Relaxed structures from a DFT study of As on Si's site next to B on Si's site in SiO2 (P3221)

They can include metastable forms and reference structures, such as a clean host or a free molecule. Learned potentials proposed many of the starting structures, and made any amorphous part.

A periodic cell (AsBO96Si46), relaxed in r2SCAN:
144
Lattice="-12.2978 4.2601 0 -2.4596 -12.7802 0 7.3787 4.2601 10.8319" pbc="T T T"
Si -6.051 -10.506 0.008
Si -8.511 -6.286 0.027
Si -6.072 -2.003 0.001
Si -8.533 2.279 0.01
O -2.153 -6.108 0.549
O -4.572 -10.315 0.633
O -11.877 -6.084 0.581
O -7.045 -6.054 0.647
O -4.608 -1.761 0.63
O -9.525 -1.75 0.629
O -11.977 2.505 0.612
O -7.067 2.538 0.631
O -4.591 -6.87 1.065
O -9.482 -6.804 1.218
O -11.977 -2.502 1.168
O -7.068 -2.502 1.172
O -2.141 -2.464 1.162
O -9.524 1.773 1.182
O -4.595 1.801 1.183
O -2.101 -11.098 1.257
Si -1.168 -6.538 1.75
Si -3.614 -10.781 1.838
Si -10.942 -6.562 1.842
Si -6.008 -6.575 1.778
Si -8.532 -2.253 1.8
Si -3.605 -2.246 1.801
Si -10.999 2.002 1.796
Si -6.069 2.025 1.797
O -9.063 -3.637 2.438
O 0.77 -3.64 2.431
O -6.603 0.632 2.406
O -11.529 -7.918 2.463
O -6.539 -7.94 2.465
O -1.654 -7.905 2.458
O -4.112 -3.625 2.459
O -1.672 0.627 2.492
O -5.911 -5.446 2.934
O -1.137 -5.38 2.885
O -3.537 -9.645 2.973
O -10.924 -5.407 2.965
O -8.466 -1.133 2.963
O -3.562 -1.122 2.96
O 1.335 -1.136 2.96
O -6.012 3.131 2.973
Si -7.512 -8.525 3.618
Si -2.6 -8.499 3.619
Si -9.988 -4.252 3.609
Si -5.046 -4.265 3.609
Si -0.194 -4.267 3.57
Si -7.516 0.011 3.587
Si -2.633 0.003 3.638
Si -10.03 4.26 3.619
O -8.44 -7.351 4.22
O -1.125 -3.118 4.22
O -8.441 1.158 4.241
O 1.341 1.159 4.246
O -3.544 -7.359 4.255
O -10.924 -3.117 4.259
O -6.015 -3.148 4.262
O -3.579 1.138 4.276
O 0.721 -4.896 4.744
O -6.55 -0.612 4.72
O -1.678 -9.12 4.79
O -9.048 -4.869 4.769
O -4.119 -4.86 4.795
O -1.71 -0.628 4.803
O -9.106 3.645 4.786
O -4.177 3.624 4.822
Si -8.52 -6.254 5.401
Si -3.605 -6.249 5.43
Si 1.299 -6.244 5.412
Si -6.067 -1.992 5.4
Si -1.17 -2.023 5.407
Si -8.543 2.269 5.409
Si 1.292 2.269 5.424
Si -3.677 2.229 5.466
O -4.599 -1.773 6.038
O 0.299 -1.786 6.023
O -9.544 -1.693 6.042
O -7.065 -6.013 6.053
O -2.145 -6.019 6.072
O -2.22 2.461 6.118
O 2.759 2.488 6.052
O -7.099 2.565 6.054
O -4.609 -6.753 6.594
O 0.317 -6.76 6.59
O -2.152 -2.535 6.587
O 2.755 -2.525 6.56
O -7.081 -2.415 6.579
O -4.697 1.7 6.606
O 0.282 1.777 6.582
O -7.067 6.01 6.552
Si -6.077 -6.526 7.223
Si -1.141 -6.527 7.234
Si -3.611 -2.264 7.217
Si 1.299 -2.262 7.201
Si -8.526 -2.11 7.236
Si -6.158 1.99 7.244
Si 3.783 2.016 7.211
Si -1.169 1.991 7.251
O -6.808 0.639 7.829
O -1.675 -7.911 7.866
O 3.272 -7.748 7.919
O -4.155 -3.634 7.878
O 0.77 -3.634 7.861
O -1.632 0.594 7.909
O 3.267 0.65 7.89
O -4.148 4.872 7.857
O 1.367 -1.115 8.335
O 3.887 3.177 8.327
O -6.02 -5.407 8.395
O -1.071 -5.42 8.41
O 3.812 -5.208 8.355
O -3.534 -1.15 8.384
O -6.029 3.11 8.401
O -1.102 3.125 8.401
B 4.445 -4.016 8.646
Si 2.335 -8.463 9.016
Si -5.085 -4.263 9.03
Si -0.138 -4.264 9.037
Si 2.315 -0.004 9.022
Si -5.085 4.253 9.025
Si -0.155 4.266 9.035
Si -2.597 -0.018 9.051
O 3.798 -3.123 9.475
O -6.09 -3.112 9.633
O 1.351 -7.378 9.691
O -1.091 -3.135 9.686
O -3.531 1.137 9.669
O 1.374 1.135 9.673
O -6.014 5.409 9.66
O -1.081 5.429 9.67
O -4.171 -4.853 10.219
O 0.818 -4.859 10.198
O 3.228 -0.668 10.172
O -1.693 -0.648 10.236
O -4.14 3.642 10.185
O 0.776 3.642 10.199
O 5.726 3.666 10.169
O -6.586 -0.432 10.311
Si 3.777 -2.096 10.71
As -6.095 -1.878 10.819
Si -3.609 2.261 10.826
Si 6.231 2.278 10.814

A periodic cell (AsBO96Si46, charge +1, net moment 1 μB), relaxed in HSEsol:
144
Lattice="-12.3311 4.2716 0 -2.4662 -12.8149 0 7.3987 4.2716 10.8366" pbc="T T T"
Si -8.593 -6.321 0.02
Si -1.142 -1.956 0.013
Si -8.57 2.261 0.021
O -4.66 -10.301 0.632
O -2.17 -6.123 0.627
O -12.068 -5.971 0.645
O -9.565 -1.758 0.641
O -4.644 -1.756 0.649
O -7.153 -6.136 0.7
O -7.13 2.541 0.667
O -12.033 2.556 0.682
O -4.667 -6.903 0.98
O -7.107 -2.503 1.142
O -2.17 -2.439 1.15
O -4.658 1.797 1.132
O -2.227 -11.104 1.178
O -9.649 -6.774 1.153
O -12.023 -2.5 1.151
O -9.587 1.779 1.168
Si -3.716 -10.771 1.831
Si -6.057 -6.612 1.774
Si -1.138 -6.54 1.801
Si -8.552 -2.246 1.792
Si -3.624 -2.231 1.796
Si -11.032 2.025 1.826
Si -6.101 2.032 1.796
Si -11.051 -6.494 1.856
O -9.079 -3.614 2.448
O -4.098 -3.622 2.441
O -6.609 0.654 2.437
O -6.512 -7.964 2.519
O -1.636 -7.916 2.465
O -11.636 -7.838 2.478
O 0.773 -3.62 2.467
O -1.753 0.696 2.512
O -3.537 -9.626 2.924
O -5.874 -5.455 2.871
O -1.08 -5.397 2.926
O -8.465 -1.121 2.938
O -5.999 3.152 2.943
O -10.97 -5.331 2.951
O -3.581 -1.114 2.951
O 1.384 -1.131 2.983
Si -7.519 -8.566 3.63
Si -2.588 -8.523 3.612
Si -5.025 -4.285 3.574
Si -0.154 -4.271 3.612
Si -9.987 -4.231 3.621
Si -7.52 0 3.59
Si -2.673 0.004 3.647
Si -10.033 4.273 3.652
O -8.445 -7.399 4.226
O -5.992 -3.181 4.234
O -3.521 -7.39 4.251
O -10.854 -3.092 4.336
O -1.102 -3.149 4.264
O -8.441 1.125 4.27
O -3.628 1.09 4.344
O 1.365 1.11 4.337
O -9.05 -4.92 4.724
O -4.112 -4.899 4.748
O -6.572 -0.66 4.71
O -9.052 3.625 4.747
O -1.683 -9.19 4.752
O 0.773 -4.901 4.765
O -1.715 -0.647 4.756
O -4.231 3.578 4.842
Si -8.556 -6.293 5.388
Si -3.614 -6.273 5.409
Si -6.095 -2.043 5.371
Si -1.193 -2.019 5.404
Si -8.596 2.235 5.417
Si 1.328 -6.233 5.475
Si -3.731 2.201 5.503
Si 1.279 2.267 5.453
O -7.121 -6.058 6.068
O -2.176 -6.043 6.076
O -4.668 -1.797 6.073
O 0.244 -1.75 6.057
O 2.721 2.526 6.104
O -9.602 -1.639 6.201
O -7.195 2.463 6.169
O -2.288 2.45 6.153
O -4.647 -6.761 6.543
O -7.141 -2.493 6.503
O 2.677 -2.534 6.514
O -7.133 6.032 6.507
O 0.285 -6.758 6.584
O -2.198 -2.504 6.564
O 0.234 1.816 6.583
O -4.763 1.697 6.652
Si -6.092 -6.535 7.202
Si -1.167 -6.536 7.229
Si 1.255 -2.254 7.197
Si -3.636 -2.245 7.219
Si 3.781 2.034 7.21
Si -8.515 -2.166 7.272
Si -1.205 2.021 7.261
Si -6.177 2.054 7.327
O -1.694 -7.909 7.875
O 3.289 -7.811 7.922
O -4.133 -3.609 7.915
O 0.722 -3.606 7.876
O -1.646 0.631 7.933
O 3.267 0.665 7.873
O -4.119 4.921 7.894
O -6.741 0.756 8.17
O -6.006 -5.394 8.345
O 1.391 -1.122 8.331
O 3.932 3.159 8.347
O -1.101 -5.418 8.386
O -3.555 -1.115 8.366
O -6.042 3.227 8.399
O -1.124 3.168 8.385
O 4.077 -5.376 8.452
Si 2.354 -8.506 9.025
Si -5.057 -4.302 9.012
Si -0.178 -4.274 9.027
B -7.539 -0.081 9.047
Si 2.349 -0.021 8.995
Si -0.152 4.271 9.03
Si -2.602 -0.01 9.05
Si -5.056 4.316 9.053
O 3.94 -3.262 9.567
O -6.076 -3.148 9.629
O 1.378 -7.412 9.684
O -1.128 -3.177 9.716
O -3.538 1.12 9.704
O 1.441 1.069 9.736
O -1.058 5.416 9.709
O -5.964 5.46 9.709
O 3.33 -0.749 10.056
O 0.791 3.591 10.141
O -4.191 -4.904 10.211
O 0.794 -4.898 10.151
O -1.692 -0.673 10.2
O -6.671 -0.522 10.19
O -4.141 3.63 10.18
O 5.755 3.688 10.184
Si 1.282 -6.276 10.811
Si 3.816 -2.086 10.768
As -6.169 -1.968 10.804
Si 1.315 2.24 10.832
Si -3.613 2.263 10.834

A periodic cell (AsBO96Si46), relaxed in HSEsol:
144
Lattice="-12.3311 4.2716 0 -2.4662 -12.8149 0 7.3987 4.2716 10.8366" pbc="T T T"
Si -8.571 -6.299 0.017
Si -8.574 2.271 0.003
O -2.203 -6.096 0.643
O -12.035 -5.985 0.612
O -9.581 -1.762 0.646
O -4.663 -10.306 0.656
O -7.135 -6.089 0.692
O -4.659 -1.766 0.652
O -12.049 2.504 0.653
O -7.137 2.551 0.658
O -4.657 -6.877 1.039
O -2.195 -11.054 1.147
O -12.042 -2.49 1.146
O -7.121 -2.506 1.137
O -2.187 -2.472 1.126
O -9.59 1.776 1.145
O -4.667 1.8 1.122
O -9.623 -6.756 1.154
Si -3.674 -10.766 1.818
Si -6.047 -6.58 1.777
Si -11.043 -6.49 1.832
Si -1.168 -6.527 1.784
Si -8.563 -2.247 1.792
Si -3.628 -2.235 1.792
Si -11.036 2.016 1.804
Si -6.107 2.039 1.787
O -6.622 0.66 2.42
O -6.552 -7.931 2.497
O -1.634 -7.905 2.477
O -11.613 -7.84 2.463
O -9.082 -3.614 2.455
O -4.116 -3.597 2.481
O 0.788 -3.622 2.47
O -1.673 0.68 2.495
O -3.522 -9.636 2.935
O -5.913 -5.432 2.9
O -1.079 -5.393 2.925
O -10.974 -5.333 2.939
O -8.468 -1.12 2.934
O -3.546 -1.09 2.917
O 1.386 -1.119 2.941
O -6.004 3.153 2.939
Si -7.525 -8.555 3.618
Si -2.58 -8.525 3.616
Si -5.047 -4.277 3.6
Si -0.15 -4.274 3.606
Si -9.996 -4.238 3.62
Si -7.521 0.003 3.583
Si -2.627 0.017 3.619
Si -10.02 4.269 3.626
O -8.464 -7.411 4.239
O -3.518 -7.407 4.276
O -6.008 -3.181 4.278
O -10.863 -3.099 4.337
O -1.092 -3.147 4.258
O -8.445 1.122 4.264
O -3.568 1.128 4.287
O 1.374 1.102 4.315
O -9.064 -4.932 4.725
O -6.556 -0.653 4.686
O -9.046 3.617 4.723
O -1.665 -9.197 4.752
O -4.122 -4.91 4.757
O 0.776 -4.903 4.761
O -1.704 -0.648 4.751
O -4.194 3.601 4.802
Si -8.562 -6.298 5.394
Si -3.623 -6.281 5.421
Si -6.098 -2.019 5.395
Si -1.183 -2.021 5.402
Si -8.563 2.241 5.415
Si 1.288 2.252 5.439
Si 1.334 -6.233 5.472
Si -3.701 2.221 5.465
O -7.123 -6.055 6.063
O -2.186 -6.041 6.091
O -4.651 -1.784 6.062
O 0.255 -1.757 6.053
O -7.153 2.475 6.131
O -2.255 2.476 6.12
O 2.73 2.493 6.097
O -9.596 -1.642 6.186
O 2.697 -2.514 6.508
O -7.137 -2.445 6.535
O -7.125 6.031 6.526
O -4.656 -6.768 6.557
O 0.285 -6.749 6.581
O -2.193 -2.508 6.557
O -4.722 1.701 6.59
O 0.243 1.8 6.57
Si -6.106 -6.54 7.208
Si -1.161 -6.523 7.234
Si -3.632 -2.244 7.212
Si 1.278 -2.245 7.196
Si -1.197 2.027 7.241
Si 3.784 2.027 7.221
Si -8.517 -2.113 7.304
Si -6.163 1.937 7.295
O -1.673 -7.899 7.887
O 3.297 -7.785 7.927
O -4.142 -3.611 7.897
O 0.74 -3.598 7.872
O -1.66 0.646 7.916
O 3.286 0.67 7.913
O -4.149 4.914 7.882
O -6.688 0.591 7.955
O -6.015 -5.394 8.347
O 1.39 -1.1 8.316
O 3.921 3.188 8.322
O -1.09 -5.398 8.382
O -3.533 -1.129 8.368
O -6.009 3.122 8.385
O -1.104 3.173 8.367
O 4.005 -5.326 8.476
B -7.588 0.075 8.929
Si 2.365 -8.5 9.014
Si -5.074 -4.285 9.004
Si -0.157 -4.261 9.027
Si -2.601 -0.005 9.042
Si 2.351 -0.026 9.024
Si -5.082 4.256 9.022
Si -0.144 4.277 9.028
O 3.936 -3.229 9.583
O -6.074 -3.132 9.624
O 1.391 -7.42 9.701
O -1.103 -3.161 9.717
O -3.536 1.116 9.704
O 1.419 1.09 9.712
O -6 5.399 9.684
O -1.057 5.424 9.692
O 3.269 -0.74 10.125
O -6.61 -0.453 10.148
O -4.193 -4.898 10.193
O 0.797 -4.902 10.151
O -1.677 -0.657 10.188
O -4.134 3.629 10.164
O 0.781 3.602 10.155
O 5.756 3.643 10.152
Si 3.799 -2.142 10.731
Si 1.294 -6.272 10.816
As -6.154 -1.892 10.754
Si 1.303 2.239 10.828
Si -3.629 2.26 10.831
Si 6.239 2.263 10.817
